Relaxed structures from a DFT study of interstitial Se inside the layer in free-standing monolayer WSe2 (2H) under 4% biaxial tension

They can include metastable forms and reference structures, such as a clean host or a free molecule. Learned potentials proposed many of the starting structures, and made any amorphous part.

A slab (Se73W36, charge +2), relaxed in HSE06:
109
Lattice="20.5122 0 0 -10.2561 17.7641 0 0 0 19" pbc="T T F"
Se -0.154 2.391 7.806
Se -1.756 5.241 7.808
Se -8.287 16.52 7.85
Se -4.97 16.711 7.832
Se 4.911 16.671 7.796
Se 17.174 1.901 7.937
Se 3.466 1.967 7.915
Se 6.868 1.977 7.879
Se 10.266 1.982 7.874
Se 13.682 1.98 7.886
Se 5.14 4.946 7.879
Se 8.553 4.937 7.881
Se 11.963 4.935 7.881
Se 15.372 4.937 7.884
Se 1.713 5.056 7.859
Se 3.433 7.92 7.88
Se 6.846 7.891 7.875
Se 10.252 7.887 7.876
Se 13.661 7.895 7.88
Se -3.451 7.98 7.871
Se 0.013 7.995 7.87
Se -5.105 10.842 7.864
Se 5.117 10.832 7.873
Se 8.549 10.84 7.886
Se 11.969 10.835 7.879
Se -1.698 10.877 7.872
Se 1.706 10.867 7.867
Se -6.718 13.715 7.878
Se -3.357 13.786 7.868
Se 0.003 13.808 7.867
Se 3.362 13.767 7.874
Se 6.752 13.754 7.871
Se 10.226 13.811 7.904
Se 8.328 16.694 7.884
Se -1.677 16.768 7.875
Se 1.658 16.768 7.875
W 10.249 0.01 9.5
Se 1.161 0.564 9.5
W 19.091 0.842 9.5
W 5.182 2.981 9.499
W 8.567 2.962 9.5
W 11.969 2.959 9.5
W 15.399 2.957 9.5
W 1.684 3.14 9.5
W -1.761 3.426 9.5
W 6.842 5.927 9.5
W 10.258 5.922 9.5
W 13.671 5.923 9.5
W -3.466 6.033 9.5
W 3.426 5.954 9.5
W -0.01 6.06 9.5
W -1.714 8.933 9.5
W 1.723 8.926 9.5
W 5.142 8.879 9.5
W 8.547 8.867 9.5
W 11.955 8.872 9.5
W 15.366 8.909 9.5
W -6.796 11.775 9.5
W -3.402 11.832 9.5
W 3.402 11.813 9.5
W 6.809 11.81 9.5
W 10.265 11.831 9.5
W 0.007 11.851 9.5
W -8.42 14.68 9.5
W 8.43 14.711 9.5
W -5.027 14.767 9.5
W -1.678 14.79 9.5
W 1.68 14.787 9.5
W 5.037 14.76 9.5
W 6.489 17.53 9.5
W -6.607 17.607 9.499
W -3.37 17.748 9.499
W 3.355 17.742 9.5
Se 17.174 1.901 11.063
Se 3.466 1.967 11.084
Se 6.868 1.976 11.12
Se 10.266 1.982 11.125
Se 13.682 1.98 11.114
Se 5.141 4.946 11.121
Se 8.553 4.937 11.119
Se 11.963 4.935 11.119
Se 15.372 4.937 11.117
Se 1.713 5.055 11.141
Se 3.434 7.919 11.12
Se 6.846 7.89 11.125
Se 10.252 7.887 11.124
Se 13.661 7.895 11.12
Se -3.451 7.98 11.129
Se 0.013 7.995 11.131
Se -5.105 10.842 11.136
Se 5.117 10.832 11.127
Se 8.549 10.84 11.113
Se 11.969 10.836 11.121
Se -1.699 10.877 11.129
Se 1.706 10.867 11.133
Se -6.718 13.716 11.121
Se -3.357 13.786 11.131
Se 0.003 13.808 11.133
Se 3.362 13.767 11.126
Se 6.752 13.754 11.129
Se 10.227 13.811 11.095
Se -8.287 16.52 11.149
Se 8.329 16.694 11.116
Se -1.677 16.769 11.124
Se 1.657 16.768 11.124
Se -0.154 2.39 11.194
Se -1.756 5.241 11.193
Se -4.97 16.711 11.167
Se 4.911 16.671 11.204

A slab (Se73W36, charge +1, net moment 1 μB), relaxed in HSE06:
109
Lattice="20.5122 0 0 -10.2561 17.7641 0 0 0 19" pbc="T T F"
Se 9.026 16.48 7.486
Se 15.369 5.189 7.805
Se 1.501 16.672 7.801
Se -0.052 1.927 7.942
Se 13.815 1.897 7.944
Se 3.416 1.978 7.878
Se 6.84 1.979 7.881
Se 10.28 1.974 7.89
Se 17.063 2.252 7.876
Se 1.703 4.928 7.89
Se 5.129 4.93 7.883
Se 8.553 4.927 7.884
Se 11.978 4.917 7.888
Se -1.704 5.083 7.852
Se 0.016 7.931 7.877
Se 3.426 7.884 7.878
Se 6.837 7.883 7.881
Se 10.251 7.885 7.884
Se -3.407 7.994 7.871
Se 13.657 7.955 7.876
Se 1.696 10.832 7.875
Se 5.137 10.847 7.892
Se 8.548 10.84 7.873
Se 11.985 10.84 7.874
Se -5.118 10.873 7.872
Se -1.715 10.869 7.868
Se 3.316 13.741 7.857
Se 10.358 13.735 7.896
Se -6.773 13.779 7.857
Se -3.42 13.809 7.871
Se -0.061 13.77 7.875
Se 6.822 13.851 7.925
Se -8.415 16.712 7.884
Se 4.889 16.654 7.875
Se -5.103 16.768 7.876
Se -1.761 16.769 7.875
W 3.476 0.002 9.5
W 6.827 0.003 9.5
W 15.741 0.788 9.5
W 1.706 2.944 9.5
W 12.013 2.937 9.5
W 5.127 2.957 9.5
W 8.557 2.953 9.5
W -1.699 3.182 9.5
W 15.418 3.376 9.5
W 3.419 5.918 9.5
W 6.842 5.913 9.5
W 10.266 5.91 9.5
W 0.006 5.976 9.5
W 13.66 6 9.5
W -3.43 6.057 9.5
W -5.129 8.93 9.5
W -1.695 8.929 9.5
W 1.723 8.881 9.5
W 5.129 8.866 9.5
W 8.542 8.875 9.5
W 11.957 8.895 9.5
W -6.816 11.838 9.5
W -3.414 11.849 9.5
W -0.02 11.816 9.5
W 3.388 11.813 9.5
W 6.861 11.84 9.5
W 10.278 11.779 9.5
W -8.433 14.737 9.5
W 4.976 14.682 9.5
W -5.109 14.786 9.5
W -1.74 14.791 9.5
W 1.618 14.756 9.5
W 8.702 14.825 9.5
Se 7.798 17.222 9.5
W 3.089 17.532 9.5
W 10.335 17.571 9.5
W -0.062 17.738 9.5
Se -0.052 1.927 11.058
Se 13.815 1.897 11.056
Se 3.416 1.978 11.122
Se 6.84 1.979 11.119
Se 10.28 1.974 11.11
Se 17.063 2.252 11.124
Se 1.703 4.928 11.11
Se 5.129 4.93 11.117
Se 8.553 4.927 11.116
Se 11.978 4.917 11.112
Se -1.704 5.083 11.148
Se 0.016 7.931 11.123
Se 3.426 7.884 11.123
Se 6.837 7.883 11.119
Se 10.251 7.885 11.116
Se -3.407 7.994 11.129
Se 13.657 7.955 11.125
Se 1.696 10.832 11.125
Se 5.137 10.847 11.108
Se 8.547 10.84 11.127
Se 11.985 10.84 11.127
Se -5.118 10.873 11.128
Se -1.715 10.869 11.133
Se 3.316 13.741 11.143
Se 10.358 13.735 11.104
Se -6.773 13.779 11.144
Se -3.42 13.809 11.129
Se -0.061 13.77 11.126
Se 6.822 13.851 11.075
Se -8.415 16.712 11.116
Se 4.889 16.654 11.125
Se -5.103 16.768 11.124
Se -1.761 16.769 11.125
Se 15.369 5.189 11.195
Se 1.501 16.672 11.199
Se 9.025 16.481 11.514

A slab (Se73W36, charge +1, net moment 1 μB), relaxed in HSE06:
109
Lattice="20.5122 0 0 -10.2561 17.7641 0 0 0 19" pbc="T T F"
Se -0.159 2.4 7.801
Se 1.708 5.073 7.848
Se -1.759 5.247 7.807
Se -8.279 16.515 7.822
Se -4.973 16.702 7.837
Se 4.927 16.668 7.801
Se 17.181 1.897 7.941
Se 3.463 1.966 7.921
Se 6.863 1.971 7.883
Se 10.267 1.979 7.877
Se 13.688 1.976 7.886
Se 5.135 4.947 7.88
Se 8.55 4.934 7.882
Se 11.963 4.932 7.882
Se 15.374 4.936 7.883
Se 3.43 7.926 7.876
Se 6.843 7.892 7.876
Se 10.251 7.886 7.877
Se 13.661 7.893 7.877
Se -3.453 7.985 7.869
Se 0.009 8.003 7.865
Se -5.107 10.844 7.864
Se 5.113 10.833 7.871
Se 8.541 10.842 7.884
Se 11.966 10.835 7.881
Se -1.699 10.88 7.868
Se 1.705 10.871 7.867
Se -6.715 13.72 7.874
Se -3.354 13.784 7.869
Se 0.004 13.809 7.867
Se 3.363 13.768 7.872
Se 6.753 13.753 7.868
Se 10.258 13.809 7.91
Se 8.365 16.7 7.892
Se -1.675 16.767 7.878
Se 1.666 16.766 7.878
W 10.254 0.007 9.501
Se 1.249 0.616 9.498
W 19.124 0.848 9.498
W 5.177 2.981 9.5
W 8.565 2.959 9.5
W 11.972 2.956 9.499
W 15.404 2.955 9.499
W 1.673 3.167 9.495
W -1.761 3.429 9.497
W 6.839 5.927 9.498
W 10.256 5.919 9.498
W 13.672 5.923 9.498
W -3.467 6.04 9.497
W 3.42 5.963 9.496
W -0.013 6.072 9.496
W -1.715 8.939 9.497
W 1.719 8.928 9.497
W 5.136 8.882 9.498
W 8.546 8.87 9.498
W 11.957 8.868 9.498
W 15.363 8.909 9.497
W -6.797 11.781 9.497
W -3.399 11.831 9.498
W 3.401 11.816 9.499
W 6.803 11.805 9.499
W 10.257 11.824 9.499
W 0.004 11.853 9.498
W -8.408 14.666 9.503
W 8.435 14.697 9.5
W -5.024 14.757 9.502
W -1.676 14.788 9.5
W 1.682 14.784 9.5
W 5.033 14.757 9.5
W 6.518 17.523 9.5
W -6.61 17.589 9.506
W -3.369 17.742 9.502
W 3.366 17.741 9.5
Se 17.182 1.899 11.056
Se 3.458 1.973 11.08
Se 6.863 1.973 11.119
Se 10.268 1.98 11.123
Se 13.689 1.977 11.112
Se 5.133 4.949 11.116
Se 8.55 4.935 11.116
Se 11.964 4.933 11.115
Se 15.375 4.937 11.112
Se 1.707 5.072 11.142
Se 3.429 7.925 11.117
Se 6.843 7.892 11.12
Se 10.252 7.886 11.119
Se 13.661 7.893 11.118
Se -3.452 7.985 11.124
Se 0.009 8.002 11.128
Se -5.108 10.843 11.131
Se 5.113 10.832 11.125
Se 8.541 10.841 11.113
Se 11.966 10.834 11.115
Se -1.699 10.878 11.127
Se 1.704 10.869 11.129
Se -6.714 13.715 11.126
Se -3.353 13.781 11.132
Se 0.004 13.807 11.132
Se 3.363 13.767 11.127
Se 6.753 13.752 11.132
Se 10.256 13.807 11.091
Se 8.367 16.701 11.107
Se -1.674 16.766 11.124
Se 1.667 16.766 11.122
Se -0.154 2.4 11.19
Se -1.758 5.247 11.186
Se -8.275 16.502 11.189
Se -4.97 16.701 11.171
Se 4.928 16.668 11.199

A slab (Se73W36, net moment 2 μB), relaxed in HSE06:
109
Lattice="20.5122 0 0 -10.2561 17.7641 0 0 0 19" pbc="T T F"
Se 9.063 16.48 7.482
Se 15.375 5.178 7.813
Se 3.281 13.728 7.85
Se 1.494 16.664 7.813
Se 3.421 1.983 7.885
Se 6.844 1.982 7.89
Se 10.283 1.971 7.898
Se 17.084 2.241 7.888
Se 1.706 4.935 7.897
Se 5.132 4.936 7.891
Se 8.556 4.929 7.893
Se 11.982 4.912 7.898
Se -1.7 5.097 7.85
Se 0.012 7.933 7.882
Se 3.425 7.892 7.888
Se 6.838 7.892 7.891
Se 10.253 7.885 7.891
Se 13.659 7.947 7.884
Se -3.411 7.99 7.878
Se 1.682 10.827 7.882
Se 8.541 10.85 7.885
Se 11.989 10.834 7.883
Se -5.118 10.866 7.878
Se -1.723 10.864 7.876
Se 5.126 10.86 7.898
Se 10.389 13.724 7.892
Se -6.76 13.772 7.862
Se -3.423 13.803 7.878
Se -0.078 13.763 7.878
Se -8.401 16.709 7.893
Se 4.891 16.653 7.889
Se -5.097 16.768 7.883
Se -1.762 16.765 7.884
Se -0.046 1.927 7.954
Se 13.82 1.891 7.954
Se 6.856 13.881 7.954
W 3.487 0.005 9.506
W 6.83 0.003 9.507
W 15.754 0.773 9.504
W 12.017 2.931 9.507
W 1.713 2.951 9.505
W 5.132 2.962 9.507
W 8.562 2.955 9.508
W -1.683 3.211 9.505
W 15.429 3.364 9.506
W 3.421 5.923 9.507
W 6.844 5.918 9.507
W 10.269 5.911 9.508
W 0.006 5.984 9.506
W 13.667 5.992 9.507
W -3.428 6.055 9.506
W -5.13 8.926 9.507
W -1.7 8.924 9.507
W 1.713 8.88 9.507
W 5.128 8.879 9.507
W 8.548 8.878 9.507
W 11.96 8.887 9.507
W -6.809 11.832 9.507
W -3.42 11.844 9.507
W -0.031 11.814 9.507
W 3.367 11.807 9.506
W 6.848 11.845 9.505
W 10.287 11.782 9.506
W -8.415 14.727 9.505
W 1.588 14.745 9.507
W 4.923 14.655 9.505
W -5.105 14.784 9.507
W -1.749 14.784 9.507
W 8.762 14.824 9.503
Se 7.804 17.205 9.497
W 3.091 17.525 9.506
W 10.345 17.569 9.503
W -0.066 17.736 9.507
Se -0.046 1.926 11.055
Se 13.822 1.89 11.058
Se 3.42 1.982 11.127
Se 6.844 1.982 11.124
Se 10.284 1.971 11.117
Se 17.085 2.239 11.121
Se 1.705 4.934 11.115
Se 5.132 4.936 11.122
Se 8.556 4.93 11.122
Se 11.982 4.912 11.117
Se 0.012 7.933 11.132
Se 3.425 7.892 11.126
Se 6.838 7.892 11.122
Se 10.253 7.886 11.124
Se 13.66 7.947 11.131
Se -3.411 7.989 11.135
Se 1.683 10.827 11.132
Se 11.989 10.835 11.13
Se -5.119 10.866 11.136
Se -1.722 10.864 11.138
Se 5.126 10.86 11.115
Se 8.54 10.851 11.127
Se 10.388 13.726 11.117
Se -3.423 13.803 11.137
Se -0.078 13.763 11.136
Se 6.856 13.882 11.055
Se -8.403 16.709 11.117
Se 4.893 16.653 11.12
Se -5.098 16.768 11.13
Se -1.762 16.765 11.131
Se -1.701 5.096 11.162
Se 15.376 5.176 11.2
Se 3.282 13.729 11.162
Se -6.762 13.773 11.151
Se 1.495 16.664 11.2
Se 9.056 16.484 11.518

A slab (Se73W36), relaxed in HSE06:
109
Lattice="20.5122 0 0 -10.2561 17.7641 0 0 0 19" pbc="T T F"
Se 9.057 16.483 7.491
Se 15.368 5.189 7.812
Se 1.481 16.665 7.811
Se -0.046 1.93 7.936
Se 3.421 1.977 7.886
Se 6.844 1.98 7.888
Se 10.282 1.97 7.895
Se 17.072 2.26 7.88
Se 1.704 4.928 7.897
Se 5.133 4.935 7.887
Se 8.557 4.929 7.89
Se 11.982 4.915 7.894
Se -1.704 5.07 7.868
Se 0.011 7.928 7.878
Se 3.427 7.89 7.885
Se 6.84 7.892 7.887
Se 10.254 7.888 7.888
Se -3.407 7.987 7.875
Se 13.659 7.956 7.879
Se 1.687 10.83 7.878
Se 11.992 10.837 7.876
Se -5.118 10.867 7.875
Se -1.722 10.863 7.871
Se 5.131 10.864 7.897
Se 8.545 10.853 7.885
Se 3.304 13.744 7.868
Se 10.38 13.728 7.892
Se -6.767 13.776 7.862
Se -3.424 13.802 7.874
Se -0.074 13.76 7.875
Se 6.852 13.879 7.935
Se -8.407 16.715 7.891
Se 4.869 16.653 7.88
Se -5.098 16.765 7.876
Se -1.769 16.761 7.879
Se 13.815 1.893 7.951
W 6.825 -0.002 9.504
W 15.737 0.783 9.503
W 1.702 2.938 9.503
W 12.018 2.932 9.505
W 5.132 2.963 9.504
W 8.561 2.953 9.504
W -1.697 3.149 9.502
W 15.417 3.368 9.504
W 3.423 5.919 9.503
W 6.844 5.918 9.504
W 10.27 5.913 9.505
W 0.004 5.979 9.503
W 13.662 6.006 9.505
W -3.429 6.054 9.504
W -5.127 8.927 9.504
W -1.697 8.925 9.503
W 1.714 8.88 9.503
W 5.132 8.879 9.503
W 8.547 8.878 9.504
W 11.961 8.895 9.504
W -6.811 11.832 9.504
W -3.419 11.843 9.504
W -0.03 11.81 9.503
W 3.371 11.811 9.503
W 10.296 11.784 9.503
W 6.853 11.861 9.502
W -8.427 14.735 9.502
W 1.59 14.747 9.503
W 4.971 14.7 9.502
W -5.105 14.787 9.504
W -1.747 14.78 9.504
W 8.741 14.814 9.501
Se 7.787 17.217 9.501
W 3.082 17.533 9.504
W 10.345 17.59 9.501
W -0.079 17.733 9.504
W -6.766 17.759 9.503
Se -0.046 1.929 11.068
Se 13.815 1.892 11.058
Se 3.42 1.977 11.121
Se 6.843 1.98 11.12
Se 10.282 1.969 11.114
Se 17.073 2.261 11.126
Se 1.704 4.928 11.108
Se 5.132 4.935 11.12
Se 8.556 4.93 11.118
Se 11.981 4.916 11.115
Se -1.703 5.069 11.138
Se 0.012 7.928 11.128
Se 3.427 7.891 11.12
Se 6.839 7.892 11.12
Se 10.253 7.888 11.12
Se -3.406 7.987 11.133
Se 13.659 7.956 11.13
Se 1.687 10.83 11.128
Se 11.991 10.838 11.132
Se -5.118 10.868 11.133
Se -1.722 10.863 11.136
Se 5.131 10.864 11.108
Se 8.545 10.854 11.121
Se 3.305 13.744 11.138
Se 10.379 13.73 11.114
Se -6.768 13.777 11.144
Se -3.424 13.802 11.133
Se -0.074 13.76 11.132
Se 6.853 13.879 11.068
Se -8.409 16.715 11.114
Se 4.869 16.652 11.126
Se -5.099 16.764 11.131
Se -1.769 16.76 11.129
Se 15.368 5.189 11.196
Se 1.482 16.664 11.196
Se 9.052 16.485 11.509

A slab (Se73W36), relaxed in HSE06:
109
Lattice="20.5122 0 0 -10.2561 17.7641 0 0 0 19" pbc="T T F"
Se 9.063 16.479 7.483
Se 15.373 5.179 7.808
Se 1.492 16.664 7.808
Se -0.046 1.923 7.946
Se 13.819 1.891 7.948
Se 3.421 1.98 7.881
Se 6.844 1.981 7.884
Se 10.283 1.97 7.891
Se 17.079 2.245 7.882
Se 1.705 4.932 7.893
Se 5.132 4.935 7.885
Se 8.556 4.929 7.886
Se 11.982 4.913 7.891
Se -1.702 5.089 7.85
Se 0.012 7.931 7.876
Se 3.426 7.891 7.882
Se 6.839 7.891 7.885
Se 10.253 7.886 7.884
Se 13.66 7.948 7.877
Se -3.409 7.989 7.872
Se 1.685 10.827 7.876
Se 11.991 10.834 7.876
Se -5.117 10.866 7.871
Se -1.721 10.863 7.869
Se 5.128 10.861 7.893
Se 8.542 10.851 7.881
Se 3.288 13.732 7.85
Se 10.389 13.725 7.889
Se -6.76 13.772 7.857
Se -3.422 13.802 7.871
Se -0.077 13.761 7.872
Se 6.859 13.882 7.947
Se -8.401 16.708 7.889
Se 4.886 16.654 7.883
Se -5.097 16.766 7.876
Se -1.763 16.764 7.877
W 3.488 0.001 9.501
W 6.829 0.001 9.501
W 15.753 0.775 9.501
W 1.71 2.947 9.501
W 12.017 2.931 9.501
W 5.132 2.961 9.501
W 8.562 2.954 9.501
W -1.688 3.193 9.501
W 15.425 3.363 9.501
W 3.422 5.921 9.501
W 6.844 5.918 9.501
W 10.269 5.912 9.501
W 0.006 5.981 9.501
W 13.665 5.995 9.501
W -3.429 6.056 9.501
W -5.129 8.925 9.501
W -1.698 8.923 9.501
W 1.713 8.88 9.501
W 5.13 8.879 9.501
W 8.548 8.878 9.501
W 11.961 8.888 9.501
W -6.808 11.831 9.501
W -3.419 11.843 9.501
W -0.03 11.813 9.501
W 3.37 11.807 9.501
W 6.85 11.849 9.501
W 10.29 11.782 9.501
W -8.414 14.727 9.501
W 1.588 14.745 9.501
W 4.937 14.667 9.501
W -5.103 14.784 9.501
W -1.747 14.782 9.501
W 8.761 14.823 9.5
Se 7.803 17.208 9.502
W 3.091 17.527 9.501
W 10.346 17.57 9.5
W -0.069 17.735 9.501
Se -0.046 1.922 11.055
Se 13.819 1.89 11.053
Se 3.421 1.98 11.121
Se 6.844 1.981 11.118
Se 10.283 1.97 11.11
Se 17.079 2.246 11.12
Se 1.705 4.932 11.109
Se 5.132 4.935 11.117
Se 8.556 4.929 11.115
Se 11.982 4.913 11.11
Se 0.012 7.931 11.126
Se 3.426 7.891 11.119
Se 6.839 7.892 11.117
Se 10.253 7.886 11.118
Se 13.66 7.948 11.125
Se -3.409 7.989 11.13
Se 1.685 10.827 11.126
Se 11.99 10.834 11.126
Se -5.117 10.866 11.13
Se -1.721 10.863 11.132
Se 5.128 10.861 11.109
Se 8.542 10.851 11.121
Se 10.389 13.725 11.113
Se -6.76 13.772 11.145
Se -3.422 13.802 11.13
Se -0.077 13.762 11.13
Se 6.859 13.882 11.055
Se -8.401 16.708 11.113
Se 4.886 16.654 11.119
Se -5.097 16.766 11.126
Se -1.763 16.764 11.125
Se -1.702 5.089 11.151
Se 15.373 5.179 11.194
Se 3.288 13.732 11.152
Se 1.492 16.664 11.194
Se 9.061 16.48 11.517

A slab (Se73W36, charge -1, net moment 1 μB), relaxed in r2SCAN+rVV10:
109
Lattice="20.5869 0 0 -10.2934 17.8287 0 0 0 19" pbc="T T F"
Se 9.07 16.564 7.465
Se -1.704 5.106 7.847
Se 15.438 5.211 7.792
Se -6.8 13.84 7.849
Se 3.312 13.792 7.846
Se 1.5 16.724 7.792
Se -0.051 1.939 7.939
Se 13.869 1.906 7.94
Se 3.427 1.995 7.873
Se 6.868 1.994 7.873
Se 10.325 1.967 7.889
Se 17.138 2.262 7.878
Se 12.044 4.945 7.89
Se 1.713 4.958 7.884
Se 5.153 4.959 7.876
Se 8.596 4.95 7.876
Se 3.441 7.927 7.872
Se 6.867 7.928 7.877
Se 10.292 7.926 7.873
Se -3.42 8.027 7.865
Se 0.015 7.965 7.866
Se 13.711 7.998 7.864
Se -5.14 10.921 7.859
Se -1.727 10.911 7.858
Se 1.695 10.874 7.866
Se 5.149 10.907 7.882
Se 8.57 10.905 7.873
Se 12.03 10.891 7.865
Se -0.076 13.818 7.864
Se 10.408 13.793 7.883
Se -3.442 13.861 7.858
Se 6.882 13.945 7.939
Se 4.906 16.727 7.877
Se -8.448 16.789 7.883
Se -5.124 16.835 7.865
Se -1.778 16.825 7.864
W 3.496 0.009 9.494
W 6.848 0.006 9.49
W 15.804 0.789 9.501
W 12.068 2.945 9.492
W 1.713 2.97 9.496
W 5.148 2.977 9.492
W 8.593 2.967 9.491
W -1.701 3.203 9.498
W 15.478 3.4 9.496
W 6.876 5.944 9.492
W 10.312 5.946 9.491
W 0.01 6.009 9.494
W 3.436 5.952 9.493
W 13.747 6.043 9.491
W -3.438 6.08 9.493
W 1.722 8.919 9.492
W 5.148 8.919 9.493
W 8.581 8.924 9.492
W 12.003 8.938 9.491
W -5.15 8.976 9.49
W -1.7 8.964 9.491
W 10.324 11.838 9.494
W -6.839 11.889 9.491
W -3.435 11.897 9.49
W -0.028 11.861 9.491
W 3.387 11.856 9.494
W 6.869 11.901 9.496
W 4.961 14.743 9.498
W -8.464 14.801 9.495
W -5.129 14.848 9.491
W -1.763 14.842 9.49
W 1.601 14.807 9.493
W 8.78 14.906 9.499
Se 7.803 17.297 9.501
W 3.089 17.594 9.495
W 10.362 17.643 9.499
W -0.068 17.771 9.491
Se -0.049 1.941 11.057
Se 13.865 1.907 11.05
Se 3.43 1.995 11.114
Se 6.869 1.993 11.109
Se 10.324 1.967 11.093
Se 17.136 2.267 11.122
Se 12.043 4.945 11.093
Se 1.714 4.96 11.105
Se 5.155 4.959 11.108
Se 8.597 4.95 11.105
Se -1.704 5.111 11.144
Se 3.441 7.927 11.114
Se 6.868 7.927 11.108
Se 10.293 7.925 11.109
Se -3.421 8.029 11.118
Se 0.014 7.967 11.119
Se 13.711 7.998 11.117
Se -5.139 10.921 11.122
Se -1.728 10.912 11.123
Se 1.693 10.874 11.119
Se 5.147 10.906 11.106
Se 8.572 10.902 11.115
Se 12.032 10.889 11.119
Se -6.797 13.838 11.136
Se -0.078 13.818 11.119
Se 3.307 13.79 11.144
Se 10.411 13.79 11.108
Se -3.441 13.86 11.122
Se 6.882 13.942 11.056
Se 4.9 16.726 11.123
Se -8.444 16.788 11.109
Se -5.122 16.834 11.118
Se -1.778 16.825 11.117
Se 15.437 5.215 11.195
Se 1.496 16.723 11.194
Se 9.075 16.561 11.535

A slab (Se73W36, charge -1, net moment 1 μB), relaxed in HSE06:
109
Lattice="20.5122 0 0 -10.2561 17.7641 0 0 0 19" pbc="T T F"
Se 9.05 16.485 7.482
Se 15.39 5.203 7.807
Se 1.481 16.64 7.806
Se 10.29 1.939 7.913
Se 3.417 1.981 7.884
Se 6.846 1.975 7.891
Se 17.072 2.26 7.894
Se 1.711 4.932 7.897
Se 5.141 4.93 7.893
Se 8.573 4.919 7.893
Se 12.014 4.923 7.913
Se -1.694 5.099 7.851
Se 0.016 7.933 7.881
Se 3.432 7.888 7.887
Se 6.848 7.886 7.893
Se 10.261 7.886 7.891
Se -3.407 8.001 7.88
Se 13.667 7.974 7.876
Se 1.684 10.823 7.88
Se 11.987 10.844 7.883
Se -5.121 10.878 7.874
Se -1.724 10.865 7.874
Se 5.13 10.856 7.899
Se 8.542 10.852 7.885
Se 3.283 13.722 7.853
Se 10.38 13.731 7.892
Se -6.771 13.778 7.86
Se -3.435 13.8 7.874
Se -0.087 13.755 7.881
Se 4.871 16.649 7.899
Se -8.413 16.714 7.893
Se -1.781 16.746 7.877
Se -5.108 16.766 7.883
Se -0.053 1.926 7.952
Se 13.836 1.881 7.957
Se 6.855 13.883 7.951
W 3.478 0.004 9.504
W 15.745 0.781 9.502
W 1.71 2.949 9.504
W 8.562 2.945 9.506
W 12.027 2.925 9.506
W 5.131 2.954 9.505
W -1.691 3.21 9.503
W 15.419 3.394 9.504
W 3.428 5.92 9.505
W 6.858 5.91 9.505
W 10.279 5.914 9.506
W 0.014 5.985 9.504
W 13.716 6.038 9.505
W -3.418 6.064 9.505
W -5.132 8.946 9.505
W -1.695 8.929 9.505
W 1.717 8.878 9.505
W 5.135 8.874 9.505
W 8.555 8.881 9.505
W 11.965 8.898 9.505
W -6.811 11.842 9.505
W -3.425 11.847 9.505
W -0.032 11.806 9.505
W 3.368 11.799 9.504
W 6.85 11.847 9.504
W 10.285 11.79 9.504
W -8.426 14.733 9.503
W 1.585 14.734 9.505
W 4.927 14.655 9.503
W -5.115 14.783 9.505
W -1.768 14.776 9.505
W 8.754 14.831 9.502
Se 7.786 17.213 9.5
W 3.061 17.517 9.504
W 10.331 17.571 9.502
W -0.079 17.674 9.505
W -3.434 17.758 9.505
Se -0.053 1.926 11.054
Se 10.29 1.939 11.098
Se 13.837 1.881 11.052
Se 3.417 1.98 11.124
Se 6.846 1.975 11.12
Se 17.073 2.259 11.112
Se 1.71 4.932 11.112
Se 5.14 4.93 11.117
Se 8.573 4.92 11.118
Se 12.015 4.923 11.098
Se 0.016 7.932 11.128
Se 3.432 7.888 11.122
Se 6.848 7.886 11.117
Se 10.26 7.886 11.12
Se -3.407 8.001 11.13
Se 13.667 7.974 11.134
Se 1.684 10.823 11.129
Se 11.987 10.845 11.127
Se -5.121 10.879 11.136
Se -1.724 10.865 11.136
Se 5.13 10.856 11.11
Se 8.542 10.853 11.124
Se 10.38 13.732 11.115
Se -6.772 13.779 11.149
Se -3.435 13.8 11.136
Se -0.086 13.755 11.129
Se 6.855 13.883 11.055
Se 4.872 16.649 11.107
Se -8.415 16.713 11.114
Se -1.781 16.746 11.133
Se -5.109 16.766 11.127
Se -1.694 5.098 11.157
Se 15.39 5.202 11.202
Se 3.284 13.723 11.156
Se 1.482 16.64 11.204
Se 9.044 16.489 11.518
